Relaxed surfaces of NbB3 (C2/c)

Miller indices refer to the conventional cell with roughly a = 5.4 Å, b = 3.1 Å, c = 16.9 Å, beta = 93.4°. A slab's termination, or an adsorbate's site, needn't be the most stable one. Unless it was free, the lattice is the bulk crystal's, which may come from another functional.

A (11-4) slab (60 B and 20 Nb atoms), relaxed in r2SCAN with the first 30 atoms held:
80
Lattice="3.0847 0 0 -0.8278 19.6614 0 0 0 26.0499" pbc="T T F"
Nb 0.293 0.583 10.926
B 1.35 12.472 11.03
B 1.009 18.368 11.026
Nb -0.254 10.534 11.125
B 1.29 8.656 11.223
B 0.354 2.954 11.539
B -0.244 12.95 11.813
B -0.54 14.994 11.954
B 2.774 5.329 12.228
B 1.01 19.288 12.545
Nb -0.53 17.411 12.643
B 1.291 9.576 12.742
B 0.951 15.472 12.738
Nb -0.25 7.7 12.842
B 1.232 5.761 12.935
B 0.361 3.902 13.115
Nb 1.843 1.963 13.208
B 0.302 0.087 13.308
B -0.186 13.852 13.312
Nb 1.295 11.914 13.407
B -0.245 10.037 13.505
B 1.904 4.334 13.822
B 1.305 14.33 14.096
B 1.009 16.374 14.237
B 1.239 6.709 14.511
B 0.302 1.007 14.827
Nb 1.019 18.791 14.925
B -0.244 10.957 15.024
B -0.585 16.853 15.02
Nb 1.299 9.081 15.124
B 2.35 12.252 7.932
B 2.844 2.527 8.047
B 0.966 16.432 8.022
B 1.312 6.69 8.207
B 0.839 12.813 8.16
Nb -0.602 14.639 8.217
B 1.313 3.094 8.382
Nb -0.192 4.877 8.392
B 0.307 0.968 8.491
B -0.569 17 8.472
B -0.226 7.257 8.643
B -0.179 10.865 8.712
Nb 0.977 18.774 8.715
Nb 1.308 9.022 8.931
B 1.89 1.485 9.164
B 1.388 11.461 9.363
B 0.912 13.667 9.75
B 1.26 3.965 10.016
B -0.552 17.89 10.253
Nb 0.991 16.057 10.394
B -0.245 8.166 10.463
B 2.428 14.135 10.467
Nb 1.317 6.318 10.592
B 2.811 4.434 10.679
B 1.877 2.464 10.817
B -0.284 7.199 15.233
B 1.866 5.229 15.371
Nb 0.276 3.345 15.458
B 1.838 1.497 15.587
B 1.422 15.19 15.583
Nb -0.226 13.268 15.656
B 1.317 11.434 15.797
B 0.333 5.698 16.033
B -0.147 15.657 16.3
B -0.623 17.863 16.687
B -0.297 8.179 16.886
Nb 0.285 0.642 17.119
Nb -0.212 10.551 17.335
B 0.944 18.459 17.338
B 1.819 2.406 17.407
B 1.285 8.695 17.558
B 1.334 12.325 17.577
Nb 1.784 4.786 17.658
B 0.28 6.569 17.668
B 0.281 2.974 17.843
Nb 1.367 14.686 17.832
B -0.074 16.512 17.89
B 1.833 7.136 18.003
B -0.2 12.892 18.027
B 1.499 17.073 18.118

A (113) slab (60 B and 20 Nb atoms), relaxed in r2SCAN with the first 32 atoms held:
80
Lattice="3.0847 0 0 0.6641 18.8463 0 0 0 26.9184" pbc="T T F"
Nb 1.256 3.481 11.449
B 2.797 5.36 11.401
B 2.745 1.54 11.495
Nb 0.943 16.568 11.542
B 2.539 18.508 11.497
B 2.487 14.689 11.59
B 1.203 1.17 12.236
B 1.306 8.75 12.152
B 0.952 10.507 12.399
Nb 2.497 12.407 12.432
B 0.952 14.286 12.386
Nb 1.252 6.439 12.94
B 2.797 4.56 12.987
B 2.797 8.34 12.973
B 2.546 17.676 13.137
B 2.442 10.096 13.221
Nb 2.806 2.278 13.83
B 1.261 4.158 13.782
B 1.21 0.338 13.876
Nb 2.493 15.366 13.923
B 1.004 17.306 13.878
B 0.952 13.486 13.971
B 2.856 7.548 14.533
B 3.417 18.814 14.617
B 2.501 9.304 14.78
Nb 0.962 11.205 14.813
B 2.501 13.084 14.767
Nb 2.801 5.237 15.321
B 1.262 3.358 15.368
B 1.262 7.137 15.354
B 1.011 16.474 15.518
B 0.907 8.894 15.602
B 1.237 11.243 7.637
B 0.927 12.951 7.615
Nb 2.501 14.688 7.793
B 2.771 10.666 8.145
B 2.793 7.065 8.24
Nb 1.21 8.882 8.258
B 2.436 12.448 8.366
B 1.814 1.31 8.717
B 1.252 6.527 8.726
B 0.262 0.775 9.075
B 1.239 2.896 9.066
Nb 2.805 4.782 9.136
B 0.943 15.931 9.129
Nb 2.445 17.882 9.244
B 2.746 2.436 9.763
B 2.815 9.982 9.786
Nb 0.954 13.595 10.025
B 2.489 15.533 9.963
B 2.485 11.732 10.075
B 1.256 5.793 10.6
Nb 2.79 7.651 10.564
B 1.242 9.522 10.573
B 0.323 0.008 10.789
B 0.91 11.309 10.852
Nb 1.287 1.079 16.176
B 2.807 2.932 16.174
B 3.453 18.038 16.23
Nb 0.938 14.174 16.285
B 2.535 16.068 16.262
B 2.499 12.249 16.378
B 1.904 17.634 16.932
B 1.283 6.337 17.034
B 1.019 8.116 17.166
B 0.962 11.832 17.169
Nb 2.524 9.916 17.284
Nb 1.259 3.968 17.634
B 2.558 7.495 17.744
B 2.798 5.793 17.756
B 2.821 2.191 17.99
B 2.552 15.23 17.993
B 1.279 1.665 18.507
Nb 3.531 18.686 18.477
Nb 2.493 12.932 18.58
B 1.956 16.903 18.632
B 0.978 14.784 18.684
B 0.965 11.065 18.903
B 3.492 16.377 18.999
B 2.509 10.776 19.344

A (10-2) slab (60 B and 20 Nb atoms), relaxed in r2SCAN with the first 32 atoms held:
80
Lattice="3.0775 0 0 0 19.4221 0 0 0 26.1968" pbc="T T F"
Nb 1.405 0.75 11.111
B 0.185 8.516 11.058
Nb 1.673 10.461 11.111
B 2.893 18.227 11.058
B 2.944 2.63 11.166
B 0.133 12.341 11.166
B 1.672 8.057 11.86
B 1.406 17.768 11.86
B 1.406 6.021 12.021
B 1.672 15.732 12.021
B 2.944 1.737 12.715
B 0.133 11.449 12.715
Nb 1.405 3.617 12.77
B 2.893 5.563 12.823
Nb 1.673 13.328 12.77
B 0.185 15.274 12.823
B 1.723 7.18 13.374
Nb 0.134 9.125 13.426
B 1.354 16.891 13.374
Nb 2.943 18.836 13.426
B 1.406 1.294 13.482
B 1.672 11.005 13.482
B 0.133 6.721 14.175
B 2.945 16.432 14.175
B 2.945 4.685 14.337
B 0.133 14.396 14.337
B 1.406 0.401 15.031
B 1.672 10.113 15.031
Nb 2.943 2.281 15.086
B 1.354 4.227 15.139
Nb 0.134 11.992 15.086
B 1.723 13.938 15.139
B 1.201 8.679 7.94
B 1.876 18.39 7.94
B 2.904 4.503 8.119
B 0.173 14.214 8.119
B 2.771 8.123 8.178
B 0.307 17.834 8.178
Nb 1.337 6.297 8.279
Nb 1.74 16.008 8.279
B 1.371 3.948 8.565
B 1.707 13.659 8.565
B 1.325 0.354 8.714
B 1.752 10.065 8.714
Nb 2.914 2.198 8.88
Nb 0.164 11.909 8.88
B 0.234 9.479 9.377
B 2.843 19.19 9.377
B 2.854 7.304 9.784
B 0.223 17.015 9.784
B 1.394 3.09 10.399
B 1.683 12.801 10.399
Nb 2.924 4.931 10.487
B 1.29 6.853 10.52
Nb 0.154 14.642 10.487
B 1.788 16.564 10.52
B 0.249 5.889 15.677
Nb 1.692 7.811 15.71
B 2.828 15.601 15.677
Nb 1.385 17.522 15.71
B 0.144 9.652 15.798
B 2.933 19.363 15.798
B 1.762 5.438 16.413
B 1.316 15.149 16.413
B 1.305 3.263 16.82
B 1.773 12.974 16.82
Nb 1.375 0.833 17.317
Nb 1.703 10.544 17.317
B 2.864 2.677 17.483
B 0.214 12.388 17.483
B 0.168 8.794 17.632
B 2.91 18.505 17.632
Nb 0.201 6.445 17.918
Nb 2.876 16.157 17.918
B 1.846 4.619 18.018
B 1.232 14.33 18.018
B 1.712 8.239 18.077
B 1.365 17.95 18.077
B 0.338 4.064 18.256
B 2.74 13.775 18.256

A (203) slab (60 B and 20 Nb atoms), relaxed in r2SCAN with the first 32 atoms held:
80
Lattice="3.0775 0 0 -1.5387 19.0835 0 0 0 26.9074" pbc="T T F"
B 0.133 16.091 11.196
B 0.133 12.313 11.269
Nb 1.673 14.196 11.276
Nb 1.405 1.101 11.657
B -0.133 2.985 11.665
B 1.406 18.29 11.738
B 1.723 16.53 12.008
B 1.723 8.94 12.104
B 1.406 3.402 12.447
B 1.406 7.18 12.375
Nb -0.134 5.286 12.455
Nb 1.673 11.274 12.836
B 0.133 13.157 12.844
B 0.133 9.379 12.916
B -0.185 7.619 13.187
B 2.893 0.029 13.282
B 1.672 13.575 13.625
Nb 0.134 15.459 13.633
B 1.672 17.353 13.553
Nb -0.134 2.363 14.014
B 1.406 4.247 14.022
B 1.406 0.469 14.094
B 0.185 17.792 14.365
B 0.185 10.202 14.461
B -0.133 8.442 14.731
B -0.133 4.664 14.804
Nb 1.405 6.548 14.811
Nb 0.134 12.536 15.193
B 1.672 14.419 15.2
B 1.672 10.641 15.273
B 1.354 8.881 15.544
B 1.354 1.292 15.639
B 1.668 6.358 7.641
B 1.37 4.644 7.654
Nb -0.129 2.908 7.863
B 0.118 6.946 8.136
Nb 1.632 8.738 8.209
B 0.118 10.562 8.157
B -0.201 5.167 8.391
B 1.659 11.106 8.652
B 1.674 14.726 8.842
B 1.439 16.444 8.822
Nb 0.117 12.886 8.99
B 1.406 1.684 9.227
B -0.088 17.076 9.341
Nb 1.44 18.839 9.364
B 0.162 15.288 9.54
B 0.151 7.669 9.759
B -0.129 2.116 10.057
Nb 1.402 4.048 10.074
B -0.15 5.915 10.085
B 1.66 8.135 10.542
Nb 0.123 10.006 10.485
B 1.663 11.872 10.478
B 1.36 6.349 10.851
B -0.154 17.848 10.935
B 0.119 18.596 15.926
B 0.123 14.863 15.989
Nb 1.661 16.725 15.986
B 2.927 1.731 16.405
Nb 1.405 3.577 16.362
B -0.126 5.519 16.398
B -1.391 19.065 16.708
B 1.688 11.472 16.932
B 1.459 9.689 17.092
B 1.418 5.949 17.179
Nb -0.109 7.885 17.254
Nb 1.653 13.867 17.484
B 0.125 12.037 17.636
B -0.085 10.332 17.652
B 0.114 15.637 17.833
B -0.19 2.494 18.113
B 0.098 0.706 18.32
B 1.652 16.183 18.318
Nb 0.082 18 18.265
Nb -0.12 4.839 18.614
B 1.647 1.32 18.813
B 1.377 3.034 18.797
B 1.424 6.744 18.877
B -0.112 7.036 19.312

A (113) slab (60 B and 20 Nb atoms), relaxed in r2SCAN with the first 32 atoms held:
80
Lattice="3.0847 0 0 0.6641 18.8463 0 0 0 26.7685" pbc="T T F"
Nb 1.256 3.481 11.449
B 2.797 5.36 11.401
B 2.745 1.54 11.495
Nb 0.943 16.568 11.542
B 2.539 18.508 11.497
B 2.487 14.689 11.59
B 1.203 1.17 12.236
B 1.306 8.75 12.152
B 0.952 10.507 12.399
Nb 2.497 12.407 12.432
B 0.952 14.286 12.386
Nb 1.252 6.439 12.94
B 2.797 4.56 12.987
B 2.797 8.34 12.973
B 2.546 17.676 13.137
B 2.442 10.096 13.221
Nb 2.806 2.278 13.83
B 1.261 4.158 13.782
B 1.21 0.338 13.876
Nb 2.493 15.366 13.923
B 1.004 17.306 13.878
B 0.952 13.486 13.971
B 2.856 7.548 14.533
B 3.417 18.814 14.617
B 2.501 9.304 14.78
Nb 0.962 11.205 14.813
B 2.501 13.084 14.767
Nb 2.801 5.237 15.321
B 1.262 3.358 15.368
B 1.262 7.137 15.354
B 1.011 16.474 15.518
B 0.907 8.894 15.602
B 0.967 13.072 7.593
B 1.149 11.364 7.676
B 0.952 16.623 7.706
Nb 2.518 14.918 7.773
B 2.767 7.072 8.225
B 2.697 10.702 8.196
Nb 1.175 8.891 8.261
B 2.488 12.494 8.317
B 1.841 1.3 8.674
B 1.228 6.527 8.689
B 0.283 0.832 9.082
B 1.21 2.848 9.088
Nb 2.787 4.783 9.132
Nb 2.452 17.767 9.059
B 0.952 15.899 9.263
B 2.725 2.437 9.791
B 2.778 9.985 9.794
B 2.496 11.739 10.036
Nb 0.961 13.576 10.046
B 2.495 15.483 10.032
B 1.247 5.785 10.599
Nb 2.774 7.649 10.559
B 1.213 9.523 10.585
B 0.333 0.009 10.759
B 0.915 11.306 10.842
Nb 1.287 1.07 16.18
B 2.808 2.93 16.172
B 3.46 18.035 16.224
B 2.499 12.264 16.328
Nb 0.935 14.159 16.295
B 2.529 16.039 16.275
B 1.906 17.618 16.92
B 1.275 6.345 17.056
B 0.961 11.841 17.098
B 1.037 8.122 17.157
Nb 2.54 9.975 17.324
Nb 1.26 3.959 17.635
B 2.587 7.479 17.712
B 2.791 5.776 17.767
B 2.823 2.172 18.005
B 2.551 15.17 17.997
B 1.279 1.641 18.508
Nb 3.535 18.655 18.472
Nb 2.486 12.794 18.583
B 1.97 16.861 18.608
B 0.966 11.114 18.664
B 0.972 14.711 18.696
B 3.506 16.319 18.987

A (113) slab (60 B and 20 Nb atoms), relaxed in r2SCAN:
80
Lattice="3.0847 0 0 0.6641 18.8463 0 0 0 26.6863" pbc="T T F"
B 0.912 18.503 7.585
Nb 1.739 1.473 7.7
B 0.22 3.51 7.813
B 1.777 4.055 7.817
B 2.453 17.955 8.053
B 2.697 12.599 8.337
B 2.477 14.309 8.312
Nb 0.928 16.146 8.427
B 1.22 8.316 8.798
B 1.156 11.951 8.844
Nb 2.714 10.143 8.888
B 0.911 13.739 9.016
B 2.772 7.753 9.24
B 0.269 2.452 9.255
Nb 1.259 5.974 9.646
B 2.708 4.075 9.665
Nb 0.224 0.142 9.928
B 2.464 17.135 9.91
B 1.781 2.043 9.98
B 1.234 11.222 10.44
B 1.162 3.667 10.46
B 0.936 12.974 10.742
Nb 2.489 14.819 10.743
B 0.93 16.703 10.703
B 2.781 7.022 11.146
Nb 1.214 8.893 11.167
B 2.751 10.756 11.219
B 2.449 12.539 11.537
B 1.834 1.211 11.55
B 1.25 6.608 11.947
B 1.222 2.844 12.073
Nb 2.811 4.752 12.055
B 0.268 0.804 12.295
B 0.933 15.863 12.306
Nb 2.456 17.72 12.267
B 2.742 2.442 12.812
B 2.812 9.965 12.782
B 2.495 11.732 13.108
B 2.483 15.452 13.103
Nb 0.956 13.606 13.155
Nb 2.779 7.645 13.532
B 1.251 5.798 13.583
B 1.239 9.518 13.579
B 0.923 11.285 13.904
B 0.992 18.809 13.875
B 2.802 1.6 14.391
Nb 1.278 3.531 14.419
B 2.802 5.387 14.38
Nb 0.923 16.499 14.631
B 2.512 18.407 14.613
B 2.485 14.643 14.739
B 1.236 1.193 15.136
B 1.286 8.712 15.15
B 0.983 10.495 15.468
Nb 2.521 12.357 15.519
B 0.953 14.229 15.541
Nb 1.246 6.432 15.944
B 2.798 8.277 15.945
B 2.805 4.548 15.984
B 2.5 10.029 16.247
B 2.572 17.583 16.226
B 1.29 0.361 16.707
Nb 2.847 2.262 16.759
B 1.27 4.115 16.777
Nb 2.475 15.276 17.04
B 1.026 17.175 17.022
B 0.962 13.498 17.447
B 3.466 18.798 17.431
B 2.823 7.512 17.671
B 2.579 9.299 17.842
Nb 1.02 11.107 17.798
B 2.514 12.935 17.888
Nb 2.807 5.105 18.259
B 1.038 8.652 18.349
B 1.257 6.942 18.374
B 1.281 3.296 18.633
B 1.957 17.196 18.87
B 3.515 17.74 18.873
Nb 1.331 0.931 18.986
B 2.822 2.747 19.102

A (203) slab (60 B and 20 Nb atoms), relaxed in r2SCAN:
80
Lattice="3.0775 0 0 -1.5387 19.0835 0 0 0 26.4689" pbc="T T F"
B 0.003 15.921 7.626
B -0.001 17.628 7.709
B 0.002 12.379 7.804
Nb 1.541 14.092 7.849
B -0.003 2.869 8.148
Nb 1.537 1.052 8.234
B 1.537 18.325 8.23
B 1.542 16.546 8.333
B 1.536 3.417 8.62
B 1.537 7.008 8.781
B 1.539 8.711 8.832
Nb -0.002 5.196 8.977
Nb 1.54 11.237 9.14
B 0.001 9.397 9.391
B 0.002 13.129 9.357
B -0.002 7.625 9.464
B 3.074 0.005 9.791
B 1.542 13.564 10.116
Nb 0.003 15.476 10.09
B 1.543 17.313 10.053
Nb -0.003 2.34 10.484
B 1.536 4.216 10.481
B 1.536 0.468 10.597
B 0.003 10.217 10.91
B 0.006 17.749 10.865
B -0.004 8.431 11.166
B -0.003 4.648 11.261
Nb 1.535 6.57 11.252
Nb 0.003 12.504 11.648
B 1.541 10.64 11.738
B 1.542 14.438 11.655
B 1.534 8.843 11.994
B 1.533 1.324 12.112
B 0.003 14.84 12.443
B 0.005 18.609 12.378
Nb 1.543 16.728 12.493
Nb 1.535 3.629 12.842
B -0.003 5.524 12.837
B -0.004 1.75 12.943
B -1.532 19.05 13.205
B 1.544 11.469 13.264
B 1.535 9.684 13.526
B 1.535 5.91 13.632
Nb -0.003 7.806 13.627
Nb 1.542 13.79 13.976
B 0.004 15.678 14.026
B 0.004 11.91 14.091
B -0.005 10.111 14.357
B -0.006 2.592 14.475
B 0.005 0.794 14.73
B 1.543 16.081 14.814
Nb 0.004 18.014 14.821
Nb -0.003 4.865 15.217
B 1.536 6.786 15.208
B 1.534 3.004 15.303
B 1.546 1.218 15.559
B 0.005 12.769 15.604
B -0.002 10.967 15.872
B -0.003 7.218 15.988
Nb 1.536 9.095 15.985
B 1.543 13.205 16.416
Nb 0.004 15.043 16.379
B 1.542 16.955 16.353
B 1.536 11.43 16.678
B 1.535 3.81 17.005
B 1.54 2.038 17.078
B 0.003 17.389 17.112
Nb 0.001 0.198 17.329
Nb 1.536 6.239 17.492
B 0.002 2.724 17.637
B -0.003 4.427 17.688
B -0.003 8.018 17.849
B 1.541 13.972 18.136
Nb -0.001 10.383 18.235
B 1.538 12.194 18.239
B 1.536 8.566 18.321
Nb 1.541 16.427 18.62
B 0.003 18.139 18.665
B 0 12.89 18.76
B 0.003 14.598 18.843

A (11-5) slab (60 B and 20 Nb atoms), relaxed in r2SCAN with the first 32 atoms held:
80
Lattice="3.0847 0 0 0.7218 21.1652 0 0 0 25.4604" pbc="T T F"
B 2.774 6.073 10.825
B 1.291 10.351 10.877
B 2.899 14.664 10.983
Nb 2.835 8.497 11.179
Nb 1.295 12.747 11.286
B 1.232 6.579 11.481
B 2.84 10.891 11.586
B 1.009 17.271 11.63
B 1.305 15.224 11.71
B 1.838 0.438 11.754
B 0.361 4.751 11.86
Nb 1.019 19.748 12.054
Nb 1.843 2.833 12.162
B 2.5 17.831 12.358
B 0.302 0.978 12.463
B 1.904 5.256 12.516
B 1.239 7.692 12.945
B 2.84 11.97 12.997
B 1.364 16.282 13.103
Nb 1.299 10.115 13.299
Nb 2.845 14.366 13.406
B 2.781 8.197 13.601
B 1.305 12.51 13.706
B 2.855 16.842 13.83
B 2.559 18.889 13.75
B 0.302 2.056 13.874
B 1.91 6.369 13.98
Nb 1.847 0.201 14.174
Nb 0.308 4.451 14.282
B 0.965 19.449 14.478
B 1.851 2.597 14.583
B 0.368 6.874 14.636
B 2.521 18.296 7.564
B 0.286 1.302 7.747
B 0.814 14.12 7.926
Nb 0.95 16.524 7.953
B 0.986 18.893 7.974
Nb 2.537 20.708 7.996
B 2.388 14.702 8.091
B 1.821 1.911 8.253
B 2.839 8.635 8.789
B 1.366 12.828 8.852
B 1.25 4.498 8.952
Nb 1.324 6.859 9.158
B 1.3 9.238 9.167
B 2.806 5.045 9.255
Nb 2.844 11.026 9.265
B 2.933 13.492 9.437
B 1.876 3.068 9.64
B 2.465 15.719 9.578
B 0.998 19.962 9.626
Nb 2.539 18.155 9.962
Nb 0.278 1.214 10.071
B 0.896 16.254 10.247
B 2.546 20.523 10.331
B 0.365 3.619 10.359
B 2.777 9.329 15.101
B 1.318 13.59 15.129
B 2.968 17.859 15.213
Nb 2.864 11.734 15.389
Nb 1.325 15.958 15.498
B 1.267 9.88 15.82
B 2.866 14.151 15.834
B 1.399 18.394 15.883
B 0.931 20.621 16.023
Nb 0.299 1.922 16.196
B 0.336 7.903 16.205
B 1.843 3.71 16.293
Nb 1.819 6.089 16.302
B 1.892 8.45 16.509
B 1.777 0.12 16.608
B 0.304 4.312 16.672
B 1.321 11.037 17.207
B 1.476 19.411 17.369
Nb 1.327 13.405 17.464
B 2.878 15.22 17.487
Nb 2.914 17.589 17.507
B 3.05 19.993 17.534
B 2.856 11.646 17.714
B 1.343 15.817 17.897
